Relaxed surfaces of TiTaRe2 (P4/mmm)

Miller indices refer to the conventional cell with roughly a = 4.5 Å, c = 3.1 Å. A slab's termination, or an adsorbate's site, needn't be the most stable one. Unless it was free, the lattice is the bulk crystal's, which may come from another functional.

A (100) slab (8 Re, 4 Ta and 4 Ti atoms), relaxed in r2SCAN with the first 8 atoms held:
16
Lattice="3.1513 0 0 0 4.4511 0 0 0 30.479" pbc="T T F"
Ti 0 0 11.901
Re 1.576 2.226 11.901
Re 1.576 0 14.127
Ta 0 2.226 14.127
Ti 0 0 16.352
Re 1.576 2.226 16.352
Re 1.576 0 18.578
Ta 0 2.226 18.578
Ti 0 0 7.525
Re 1.576 2.226 7.507
Re 1.576 0 9.676
Ta 0 2.226 9.671
Ti 0 0 20.791
Re 1.576 2.226 20.815
Re 1.576 0 22.951
Ta 0 2.226 22.988

A (111) slab (14 Re, 7 Ta and 7 Ti atoms), relaxed in r2SCAN:
28
Lattice="5.4537 0 0 1.8209 5.1408 0 0 0 28.2616" pbc="T T F"
Ta 3.641 2.573 7.492
Re 6.359 2.579 7.52
Re 4.554 5.133 7.52
Ti 7.267 5.136 7.519
Ta 1.813 1.281 9.679
Re 4.539 1.289 9.671
Re 2.73 3.849 9.671
Ti 5.456 3.856 9.686
Ti 3.632 2.566 11.913
Re 6.359 2.569 11.901
Re 4.544 5.136 11.901
Ta 7.271 5.138 11.912
Ti 1.812 1.28 14.131
Re 4.539 1.28 14.131
Re 2.722 3.851 14.131
Ta 5.449 3.851 14.131
Ta 3.628 2.563 16.35
Ti 7.267 5.135 16.349
Re 6.354 2.565 16.361
Re 4.54 5.133 16.361
Ta 1.811 1.279 18.582
Re 4.538 1.272 18.59
Ti 5.442 3.846 18.575
Re 2.715 3.853 18.59
Ti 3.631 2.566 20.742
Re 6.344 2.568 20.741
Re 4.539 5.123 20.741
Ta 7.258 5.129 20.77

A (101) slab (12 Re, 6 Ta and 6 Ti atoms), relaxed in r2SCAN with the first 8 atoms held:
24
Lattice="4.4511 0 0 0 5.4537 0 0 0 29.0458" pbc="T T F"
Re 0 0.915 12.594
Ti 0 3.642 12.594
Ta 2.226 1.825 13.88
Re 2.226 4.552 13.88
Ti 0 0.009 15.166
Re 0 2.736 15.166
Re 2.226 0.919 16.452
Ta 2.226 3.646 16.452
Ti 0 5.318 7.588
Re 0 2.611 7.66
Re 2.226 0.886 8.708
Ta 2.226 3.622 8.742
Ti 0 1.818 10.019
Re 0 4.549 10.014
Ta 2.226 0.008 11.304
Re 2.226 2.736 11.296
Ti 0 1.824 17.739
Re 0 4.547 17.755
Ta 2.226 0.005 19.024
Re 2.226 2.718 19.047
Ti 0 3.651 20.312
Re 0 0.922 20.361
Re 2.226 4.629 21.435
Ta 2.226 1.941 21.484

A (001) slab (10 Re, 5 Ta and 5 Ti atoms), relaxed in r2SCAN with the first 8 atoms held:
20
Lattice="4.4511 0 0 0 4.4511 0 0 0 29.0808" pbc="T T F"
Re 2.226 0 12.177
Re 0 2.226 12.177
Ti 0 0 13.753
Ta 2.226 2.226 13.753
Re 2.226 0 15.328
Re 0 2.226 15.328
Ti 0 0 16.904
Ta 2.226 2.226 16.904
Ti 0.001 0 7.58
Ta 2.226 2.226 7.568
Re 2.226 0 8.967
Re 0 2.226 8.967
Ti 0.001 0 10.642
Ta 2.226 2.226 10.633
Re 2.197 0 18.499
Re 0.017 2.226 18.488
Ti 4.385 0 20.001
Ta 2.284 2.226 20.059
Re 1.742 0 21.589
Re 0.286 2.226 21.564

A (221) slab (32 Re, 16 Ta and 16 Ti atoms), relaxed in r2SCAN:
64
Lattice="6.2949 0 0 0 14.0896 0 0 0 26.1633" pbc="T T F"
Ti 0 13.928 7.591
Ta 3.147 13.974 7.606
Re 1.575 12.018 8.21
Re 4.719 12.018 8.21
Re 1.329 5.15 8.412
Re 4.966 5.15 8.412
Ta 3.147 2.983 8.839
Ti 3.147 9.869 8.849
Ti 0 2.901 8.912
Ta 0 9.851 8.865
Re 1.586 0.749 9.502
Re 4.709 0.749 9.502
Re 1.566 7.69 9.512
Re 4.729 7.69 9.512
Ta 3.147 5.668 10.32
Ta 0 12.678 10.303
Ti 3.147 12.686 10.301
Ti 0 5.665 10.434
Re 1.57 10.543 10.926
Re 4.725 10.543 10.926
Re 1.581 3.527 10.962
Re 4.714 3.527 10.962
Ta 3.147 8.46 11.629
Ta 0 1.408 11.68
Ti 3.147 1.417 11.664
Ti 0 8.452 11.664
Re 1.585 6.353 12.433
Re 4.71 6.353 12.433
Re 1.576 13.394 12.378
Re 4.719 13.394 12.378
Ta 0 4.228 13.105
Ti 3.147 4.228 13.087
Ti 0 11.282 13.077
Ta 3.147 11.281 13.058
Re 1.562 9.157 13.73
Re 4.732 9.157 13.73
Re 1.571 2.116 13.785
Re 4.723 2.116 13.785
Ti 0 0.003 14.5
Ta 3.147 0.012 14.484
Ta 0 7.049 14.534
Ti 3.147 7.058 14.499
Re 1.578 4.967 15.238
Re 4.717 4.967 15.238
Re 1.566 11.982 15.201
Re 4.728 11.982 15.201
Ti 3.147 9.844 15.73
Ta 0 9.841 15.843
Ti 0 2.824 15.862
Ta 3.147 2.831 15.861
Re 1.562 0.671 16.662
Re 4.733 0.671 16.662
Re 1.582 7.819 16.651
Re 4.713 7.819 16.651
Ti 0 5.64 17.314
Ta 3.147 5.659 17.299
Ta 0 12.527 17.324
Ti 3.147 12.609 17.252
Re 1.819 10.359 17.751
Re 4.476 10.359 17.751
Re 1.572 3.492 17.954
Re 4.723 3.492 17.954
Ta 0 1.536 18.557
Ti 3.147 1.581 18.573

A (112) slab (16 Re, 8 Ta and 8 Ti atoms), relaxed in r2SCAN with the first 12 atoms held:
32
Lattice="6.2949 0 0 0 7.0396 0 0 0 25.4672" pbc="T T F"
Ti 0 2.821 10.972
Ta 3.147 2.821 10.972
Re 1.574 4.934 11.677
Re 4.721 4.934 11.677
Ta 0 0.007 12.381
Ti 3.147 0.007 12.381
Re 1.574 2.119 13.086
Re 4.721 2.119 13.086
Ti 0 4.232 13.79
Ta 3.147 4.232 13.79
Re 1.574 6.345 14.495
Re 4.721 6.345 14.495
Re 1.854 6.126 7.695
Re 4.441 6.126 7.695
Ti 0 1.395 8.174
Ta 3.147 1.438 8.202
Re 1.542 3.552 8.794
Re 4.753 3.552 8.794
Ta 0 5.623 9.559
Ti 3.147 5.628 9.704
Re 1.566 0.734 10.235
Re 4.729 0.734 10.235
Ti 3.147 1.424 15.15
Ta 0 1.43 15.157
Re 1.574 3.542 15.934
Re 4.721 3.542 15.934
Ti 0 5.735 16.589
Ta 3.147 5.703 16.584
Re 1.586 0.784 17.27
Re 4.709 0.784 17.27
Ta 0 2.721 17.87
Ti 3.147 2.689 17.854

A (311) slab (16 Re, 8 Ta and 8 Ti atoms), relaxed in r2SCAN:
32
Lattice="5.4537 0 0 -0.0089 8.9077 0 0 0 23.8964" pbc="T T F"
Ti 1.7 4.473 7.587
Re 4.472 4.488 7.639
Ta 1.679 8.889 7.569
Re 4.45 8.885 7.653
Re 2.702 2.209 8.695
Ta 5.443 2.24 8.719
Re 2.728 6.702 8.715
Ti -0.007 6.673 8.775
Re 0.918 0.002 10.009
Ti 3.643 0.007 10.023
Re 0.922 4.458 10.022
Ta 3.634 4.454 10.03
Ti 1.813 2.231 11.298
Re 4.543 2.234 11.275
Ta 1.819 6.685 11.298
Re 4.543 6.682 11.304
Re 2.714 0.009 12.593
Ta 5.438 0.006 12.599
Re 2.714 4.457 12.622
Ti 5.443 4.46 12.599
Re 0.881 2.233 13.874
Ta 3.622 2.237 13.866
Re 0.885 6.689 13.887
Ti 3.614 6.684 13.873
Ti 1.81 0.018 15.121
Ta 1.814 4.451 15.178
Re 4.555 4.482 15.201
Re 4.52 8.897 15.181
Re 2.798 6.713 16.243
Ti 0.103 2.217 16.31
Re 2.784 2.203 16.257
Ta 0.115 6.709 16.327

A (211) slab (28 Re, 14 Ta and 14 Ti atoms), relaxed in r2SCAN:
56
Lattice="5.4537 0 0 -1.8298 13.6048 0 0 0 26.6807" pbc="T T F"
Ta -0.098 13.04 7.613
Re 2.678 13.037 7.675
Ti 1.705 3.871 8.43
Re 0.867 10.685 8.388
Ti 3.572 10.679 8.374
Re 4.468 3.892 8.472
Re 2.702 1.447 9.106
Ta -0.012 1.471 9.117
Ta 1.801 8.247 9.15
Re -0.938 8.284 9.163
Re 2.751 5.868 9.928
Ti 0.003 5.87 9.974
Re -0.919 12.632 10
Ti 1.814 12.642 10.008
Re 0.917 3.412 10.805
Ta 3.633 3.409 10.817
Ta -0.016 10.201 10.826
Re 2.708 10.192 10.818
Re 0.911 7.778 11.633
Ti 3.626 7.776 11.647
Ti 1.812 0.983 11.671
Re 4.546 0.981 11.651
Ta 1.817 5.351 12.492
Re 4.545 5.358 12.489
Re 0.893 12.158 12.515
Ta 3.616 12.151 12.527
Ti -0.009 2.922 13.34
Re 2.718 2.922 13.34
Re -0.924 9.725 13.34
Ti 1.803 9.725 13.34
Re 0.891 0.486 14.192
Ta 3.619 0.493 14.189
Ta -0.01 7.298 14.154
Re 2.713 7.291 14.166
Re 0.89 4.863 15.03
Ti 3.624 4.862 15.01
Ti -0.02 11.674 15.034
Re 2.695 11.671 15.048
Ta 1.802 2.436 15.864
Re 4.519 2.432 15.876
Ta 3.622 9.248 15.855
Re 0.899 9.257 15.863
Ti 1.792 6.807 16.672
Re 4.525 6.817 16.681
Ti 3.603 13.579 16.707
Re 0.856 13.581 16.753
Re -0.91 11.165 17.517
Ta 1.805 11.202 17.53
Ta -0.006 4.374 17.564
Re 2.734 4.397 17.574
Re 0.968 1.953 18.209
Ti 3.731 1.974 18.251
Ti 0.034 8.77 18.307
Re 2.74 8.764 18.293
Re 0.928 6.412 19.006
Ta 3.704 6.409 19.067
